Relaxed structures: F-43m ScNiBi(100) on P-3m1 Mg3Sb2(10-11)

6 cells of ScNiBi(100) on 3 of Mg3Sb2(10-11), with [011] along [2-1-1-3]; the film is strained by +1.6% and −3.9% in the plane and +0.9% along its normal. The learned potential PET-MAD placed the film on the substrate, for up to three pairs of terminations. DFT then relaxed up to 6 Å on each side of the interface, with the rest of the substrate held and the rest of the film rigid, and the same atoms of each slab alone.

The interface (48 Bi, 63 Mg, 48 Ni, 42 Sb and 48 Sc atoms), relaxed in r2SCAN+rVV10:
249
Lattice="2.2795 8.2143 0 -13.6772 0 0 0 0 61.44" pbc="T T F"
Mg -9.121 1.534 6.774
Mg -4.562 1.534 6.774
Mg -0.003 1.534 6.774
Sb -11.401 3.074 7.143
Sb -6.842 3.074 7.143
Sb -2.283 3.074 7.143
Mg -9.119 5.121 7.828
Mg -4.56 5.121 7.828
Mg -0.001 5.121 7.828
Sb -11.401 7.112 7.785
Sb -6.842 7.112 7.785
Sb -2.283 7.112 7.785
Mg -11.402 0.375 8.623
Mg -6.842 0.375 8.623
Mg -2.283 0.375 8.623
Mg -11.396 3.335 9.975
Mg -6.837 3.335 9.975
Mg -2.277 3.335 9.975
Sb -9.12 4.881 10.701
Sb -4.561 4.881 10.701
Sb -0.001 4.881 10.701
Mg -11.394 6.996 10.908
Mg -6.835 6.996 10.908
Mg -2.276 6.996 10.908
Sb -11.398 0.794 11.407
Sb -6.839 0.794 11.407
Sb -2.28 0.794 11.407
Mg -9.118 2.308 12.077
Mg -4.559 2.308 12.077
Mg 0 2.308 12.077
Mg -9.118 5.255 13.464
Mg -4.559 5.255 13.464
Mg 0 5.255 13.464
Sb -11.398 6.769 14.135
Sb -6.839 6.769 14.135
Sb -2.28 6.769 14.135
Mg -11.398 0.623 14.502
Mg -6.839 0.623 14.502
Mg -2.28 0.623 14.502
Sb -9.118 2.692 14.869
Sb -4.559 2.692 14.869
Sb 0 2.692 14.869
Mg -11.398 4.206 15.54
Mg -6.839 4.206 15.54
Mg -2.28 4.206 15.54
Mg -11.398 7.153 16.926
Mg -6.839 7.153 16.926
Mg -2.28 7.153 16.926
Sb -11.398 0.453 17.597
Sb -6.839 0.453 17.597
Sb -2.28 0.453 17.597
Mg -9.118 2.521 17.964
Mg -4.559 2.521 17.964
Mg 0 2.521 17.964
Sb -11.398 4.589 18.331
Sb -6.839 4.589 18.331
Sb -2.28 4.589 18.331
Mg -9.118 6.104 19.002
Mg -4.559 6.104 19.002
Mg 0 6.104 19.002
Mg -11.398 0.836 20.388
Mg -6.839 0.836 20.388
Mg -2.28 0.836 20.388
Sb -9.118 2.35 21.059
Sb -4.559 2.35 21.059
Sb 0 2.35 21.059
Mg -11.398 4.419 21.426
Mg -6.839 4.419 21.426
Mg -2.28 4.419 21.426
Sb -9.118 6.487 21.793
Sb -4.559 6.487 21.793
Sb 0 6.487 21.793
Mg -11.398 8.002 22.464
Mg -6.839 8.002 22.464
Mg -2.28 8.002 22.464
Mg -9.118 2.734 23.851
Mg -4.559 2.734 23.851
Mg 0 2.734 23.851
Sb -11.428 4.199 24.529
Sb -2.273 4.244 24.516
Sb -6.835 4.26 24.625
Mg -9.065 6.248 24.818
Mg -0.059 6.34 24.758
Mg -4.546 6.388 24.976
Sb -4.517 0.204 25.234
Sb 2.267 8.186 25.229
Sb -9.066 0.146 25.278
Mg -11.437 1.541 25.761
Mg -2.188 1.669 25.883
Mg -6.807 1.716 26.037
Mg -2.205 4.82 27.246
Mg -11.53 4.623 27.27
Mg -6.705 4.7 27.481
Sb -4.493 6.409 28.143
Mg -4.429 0.266 28.23
Mg -11.383 7.805 28.287
Sb -9.229 5.698 28.445
Sb -0.143 6.268 28.402
Mg -7.132 7.761 28.411
Sb -11.588 1.649 28.506
Sb -2.03 1.968 28.626
Mg -9.206 2.816 28.661
Sb -6.489 2.203 28.81
Mg -4.149 3.743 29.205
Mg 0.057 3.683 29.167
Ni -2.544 6.605 29.95
Ni 0.171 1.38 30.147
Ni -7.88 4.108 30.189
Sc -4.715 7.448 31.396
Sc -11.275 0.684 31.531
Bi -4.376 0.57 31.565
Sc -10.024 4.794 31.552
Sc -0.531 6.067 31.596
Bi -7.343 6.197 31.604
Bi 2.048 7.441 31.59
Bi -8.641 1.984 31.657
Sc -1.829 1.991 31.672
Sc -5.96 3.334 31.731
Bi -3.253 4.744 31.725
Bi 0.925 3.401 31.807
Ni -6.498 1.259 33.137
Ni -9.499 6.816 33.121
Ni -10.657 2.689 33.212
Ni -5.345 5.434 33.205
Ni -0.035 8.129 33.186
Ni -1.194 4.041 33.252
Sc -4.413 0.596 34.72
Bi -10.101 4.754 34.741
Sc -7.433 6.103 34.733
Bi -4.789 7.473 34.75
Sc 2.067 7.478 34.725
Bi -11.236 0.625 34.752
Sc -8.584 2.001 34.75
Bi -1.761 1.974 34.784
Bi -5.917 3.347 34.773
Sc 0.904 3.357 34.81
Sc -3.267 4.74 34.786
Bi -0.599 6.101 34.776
Ni 0.345 1.308 36.304
Ni -3.834 2.677 36.304
Ni -8.014 4.046 36.304
Ni 1.484 5.415 36.304
Ni -2.695 6.784 36.304
Ni -6.874 8.153 36.304
Sc -11.243 0.624 37.869
Bi -4.404 0.623 37.887
Bi -8.583 1.992 37.887
Sc -1.745 1.993 37.869
Sc -5.924 3.362 37.869
Bi 0.915 3.361 37.887
Sc -10.103 4.731 37.869
Bi -3.264 4.73 37.887
Bi -7.443 6.099 37.887
Sc -0.605 6.1 37.869
Sc -4.784 7.469 37.869
Bi 2.055 7.468 37.887
Ni -6.494 1.308 39.43
Ni -10.673 2.677 39.43
Ni -1.175 4.046 39.43
Ni -5.354 5.415 39.43
Ni -9.533 6.784 39.43
Ni -0.035 8.153 39.43
Bi -11.242 0.623 41.013
Sc -4.404 0.624 40.995
Sc -8.583 1.993 40.995
Bi -1.744 1.992 41.013
Bi -5.923 3.361 41.013
Sc 0.915 3.362 40.995
Bi -10.102 4.73 41.013
Sc -3.264 4.731 40.995
Sc -7.444 6.1 40.995
Bi -0.604 6.099 41.013
Bi -4.784 7.468 41.013
Sc 2.055 7.469 40.995
Ni 0.345 1.308 42.556
Ni -3.834 2.677 42.556
Ni -8.014 4.046 42.556
Ni 1.484 5.415 42.556
Ni -2.695 6.784 42.556
Ni -6.874 8.153 42.556
Sc -11.243 0.624 44.121
Bi -4.404 0.623 44.14
Bi -8.583 1.992 44.14
Sc -1.745 1.993 44.121
Sc -5.924 3.362 44.121
Bi 0.915 3.361 44.14
Sc -10.103 4.731 44.121
Bi -3.264 4.73 44.14
Bi -7.443 6.099 44.14
Sc -0.605 6.1 44.121
Sc -4.784 7.469 44.121
Bi 2.055 7.468 44.14
Ni -6.494 1.308 45.683
Ni -10.673 2.677 45.683
Ni -1.175 4.046 45.683
Ni -5.354 5.415 45.683
Ni -9.533 6.784 45.683
Ni -0.035 8.153 45.683
Sc -4.404 0.624 47.247
Sc -8.583 1.993 47.247
Sc 0.915 3.362 47.247
Sc -3.264 4.731 47.247
Sc -7.444 6.1 47.247
Sc 2.055 7.469 47.247
Bi -11.242 0.623 47.266
Bi -1.744 1.992 47.266
Bi -5.923 3.361 47.266
Bi -10.102 4.73 47.266
Bi -0.604 6.099 47.266
Bi -4.784 7.468 47.266
Ni 0.345 1.308 48.809
Ni -3.834 2.677 48.809
Ni -8.014 4.046 48.809
Ni 1.484 5.415 48.809
Ni -2.695 6.784 48.809
Ni -6.874 8.153 48.809
Bi -4.404 0.626 50.35
Bi -8.582 1.994 50.349
Bi 0.915 3.365 50.35
Bi -3.263 4.732 50.349
Bi -7.443 6.103 50.35
Bi 2.056 7.47 50.349
Sc -11.242 0.628 50.41
Sc -1.744 1.993 50.409
Sc -5.923 3.366 50.41
Sc -10.102 4.732 50.409
Sc -0.605 6.104 50.41
Sc -4.783 7.47 50.409
Ni -6.492 1.313 51.911
Ni -10.671 2.682 51.922
Ni -1.173 4.051 51.911
Ni -5.352 5.42 51.922
Ni -9.532 6.789 51.911
Ni -0.033 8.158 51.922
Sc -4.375 0.708 53.356
Sc -8.605 1.921 53.354
Sc 0.944 3.446 53.356
Sc -3.286 4.659 53.354
Sc -7.415 6.184 53.356
Sc 2.033 7.397 53.354
Bi -11.363 0.664 53.645
Bi -1.62 1.966 53.645
Bi -6.044 3.402 53.645
Bi -9.978 4.705 53.645
Bi -0.725 6.14 53.645
Bi -4.659 7.443 53.645
Ni -3.835 2.683 54.707
Ni 1.484 5.422 54.707
Ni -6.875 8.16 54.707

The strained slab of F-43m ScNiBi(100) alone (48 Bi, 48 Ni and 48 Sc atoms), relaxed in r2SCAN+rVV10:
144
Lattice="2.2795 8.2143 0 -13.6772 0 0 0 0 38.4" pbc="T T F"
Ni 0.344 1.286 7.076
Ni -8.014 4.024 7.076
Ni -2.695 6.762 7.076
Bi -4.349 0.776 8.142
Bi -8.641 1.796 8.142
Bi 0.97 3.515 8.143
Bi -3.322 4.534 8.142
Bi -7.389 6.253 8.142
Bi 1.997 7.272 8.141
Sc -11.362 0.642 8.392
Sc -1.629 1.932 8.392
Sc -6.043 3.38 8.392
Sc -9.987 4.67 8.392
Sc -0.725 6.118 8.392
Sc -4.668 7.408 8.392
Ni -6.495 1.286 9.848
Ni -1.176 4.024 9.849
Ni -9.535 6.762 9.848
Ni -10.674 2.656 9.864
Ni -5.356 5.394 9.864
Ni -0.037 8.132 9.864
Sc -4.409 0.589 11.337
Sc -8.583 1.984 11.337
Sc 0.91 3.327 11.337
Sc -3.264 4.722 11.337
Sc -7.449 6.065 11.337
Sc 2.055 7.46 11.337
Bi -11.239 0.599 11.436
Bi -1.752 1.974 11.436
Bi -5.92 3.337 11.435
Bi -10.11 4.712 11.436
Bi -0.602 6.075 11.436
Bi -4.791 7.45 11.436
Ni 0.343 1.287 12.938
Ni -3.836 2.656 12.938
Ni -8.016 4.025 12.938
Ni 1.483 5.394 12.938
Ni -2.697 6.763 12.938
Ni -6.876 8.132 12.938
Sc -11.245 0.602 14.503
Bi -4.405 0.602 14.522
Bi -8.585 1.971 14.522
Sc -1.747 1.972 14.503
Sc -5.926 3.34 14.503
Bi 0.914 3.34 14.522
Sc -10.105 4.71 14.503
Bi -3.266 4.709 14.522
Bi -7.445 6.078 14.522
Sc -0.607 6.079 14.503
Sc -4.786 7.448 14.503
Bi 2.053 7.447 14.522
Ni -6.496 1.287 16.065
Ni -10.675 2.656 16.065
Ni -1.177 4.025 16.065
Ni -5.356 5.394 16.065
Ni -9.535 6.763 16.065
Ni -0.037 8.132 16.065
Bi -11.244 0.602 17.648
Sc -4.406 0.602 17.63
Sc -8.585 1.972 17.63
Bi -1.746 1.971 17.648
Bi -5.925 3.34 17.648
Sc 0.913 3.34 17.63
Bi -10.104 4.709 17.648
Sc -3.266 4.71 17.63
Sc -7.445 6.079 17.63
Bi -0.606 6.078 17.648
Bi -4.785 7.447 17.648
Sc 2.053 7.448 17.63
Ni 0.343 1.287 19.191
Ni -3.836 2.656 19.191
Ni -8.016 4.025 19.191
Ni 1.483 5.394 19.191
Ni -2.697 6.763 19.191
Ni -6.876 8.132 19.191
Sc -11.245 0.602 20.756
Bi -4.405 0.602 20.774
Bi -8.585 1.971 20.774
Sc -1.747 1.972 20.756
Sc -5.926 3.34 20.756
Bi 0.914 3.34 20.774
Sc -10.105 4.71 20.756
Bi -3.266 4.709 20.774
Bi -7.445 6.078 20.774
Sc -0.607 6.079 20.756
Sc -4.786 7.448 20.756
Bi 2.053 7.447 20.774
Ni -6.496 1.287 22.317
Ni -10.675 2.656 22.317
Ni -1.177 4.025 22.317
Ni -5.356 5.394 22.317
Ni -9.535 6.763 22.317
Ni -0.037 8.132 22.317
Bi -11.244 0.602 23.901
Sc -4.406 0.602 23.882
Sc -8.585 1.972 23.882
Bi -1.746 1.971 23.901
Bi -5.925 3.34 23.901
Sc 0.913 3.34 23.882
Bi -10.104 4.709 23.901
Sc -3.266 4.71 23.882
Sc -7.445 6.079 23.882
Bi -0.606 6.078 23.901
Bi -4.785 7.447 23.901
Sc 2.053 7.448 23.882
Ni 0.343 1.287 25.444
Ni -3.836 2.656 25.444
Ni -8.016 4.025 25.444
Ni 1.483 5.394 25.444
Ni -2.697 6.763 25.444
Ni -6.876 8.132 25.444
Sc -11.244 0.606 27.045
Bi -4.406 0.605 26.984
Bi -8.583 1.973 26.984
Sc -1.745 1.972 27.044
Sc -5.925 3.344 27.045
Bi 0.913 3.343 26.984
Sc -10.104 4.71 27.044
Bi -3.264 4.711 26.984
Bi -7.445 6.081 26.984
Sc -0.606 6.082 27.045
Sc -4.785 7.448 27.044
Bi 2.054 7.449 26.984
Ni -6.494 1.292 28.546
Ni -1.175 4.03 28.546
Ni -9.533 6.768 28.546
Ni -10.673 2.66 28.557
Ni -5.354 5.399 28.557
Ni -0.035 8.137 28.557
Sc -4.377 0.687 29.991
Sc -8.607 1.9 29.988
Sc 0.942 3.425 29.991
Sc -3.288 4.638 29.988
Sc -7.416 6.163 29.991
Sc 2.031 7.376 29.988
Bi -11.364 0.642 30.28
Bi -1.622 1.945 30.279
Bi -6.046 3.381 30.28
Bi -9.98 4.683 30.279
Bi -0.727 6.119 30.28
Bi -4.661 7.421 30.279
Ni -3.837 2.662 31.341
Ni 1.482 5.4 31.341
Ni -6.876 8.138 31.341
